Relaxed point defects in BiAuO2 (P21/m)

Each is one defect in a periodic cell, named by the atoms that it adds and removes. Nearby atoms may have rearranged, and its site needn't be the most stable one. Unless it was free, the lattice is the bulk crystal's, which may come from another functional.

One Bi vacancy (Au16Bi15O32), relaxed in r2SCAN:
63
Lattice="-3.4795 7.2243 -6.0307 -3.4795 -7.2243 -6.0307 -19.8284 0 -12.0585" pbc="T T T"
O -21.644 0.88 -19.935
Bi -22.973 -0.934 -19.666
Bi -22.973 2.693 -19.667
Au -19.76 0.88 -19.203
O -22.372 -4.409 -17.574
O -22.37 -0.895 -17.573
O -22.371 2.654 -17.574
O -22.371 6.168 -17.574
Au -20.47 -4.491 -16.98
Au -20.455 -0.929 -16.958
Au -20.455 2.688 -16.958
Bi -17.191 0.879 -16.551
Bi -17.237 -2.73 -16.486
O -18.586 -4.548 -16.265
O -18.567 -0.946 -16.263
O -18.567 2.705 -16.263
O -18.095 -2.838 -13.96
O -18.095 4.597 -13.96
O -11.768 0.88 -13.852
O -18.152 0.88 -13.849
Bi -13.086 -0.935 -13.663
Bi -13.086 2.694 -13.663
Bi -19.519 -0.882 -13.563
Bi -19.519 2.641 -13.564
Au -9.833 0.879 -13.302
Au -16.239 -2.798 -13.206
Au -16.274 0.88 -13.16
Au -16.239 4.556 -13.205
O -14.363 -6.344 -12.574
O -14.332 -2.715 -12.571
O -14.356 0.88 -12.578
O -14.332 4.474 -12.57
O -12.508 -0.868 -11.558
O -12.507 2.627 -11.558
O -12.459 -4.556 -11.515
O -12.46 6.315 -11.514
Au -10.539 -4.56 -10.889
Au -16.989 -0.974 -10.949
Au -10.614 -1.002 -10.877
Au -10.613 2.762 -10.878
Bi -13.758 -2.735 -10.456
Bi -13.748 0.88 -10.468
Bi -7.303 -2.602 -10.414
O -8.646 -4.549 -10.18
O -15.106 -0.917 -10.235
O -8.844 -1.206 -10.001
O -8.844 2.966 -10.002
O -8.227 0.879 -7.778
O -8.229 -2.754 -7.736
Bi -9.514 -0.914 -7.71
Bi -9.514 2.673 -7.71
O -8.229 4.514 -7.736
Au -6.341 -2.749 -7.07
Au -6.338 0.88 -7.128
Au -6.341 4.509 -7.07
O -4.41 -6.345 -6.93
O -4.42 -2.755 -6.496
O -4.421 0.88 -6.52
O -4.421 4.515 -6.496
Au -7.06 -0.906 -4.858
Bi -3.823 -2.862 -4.383
Bi -3.837 0.88 -4.415
O -5.166 -0.916 -4.149
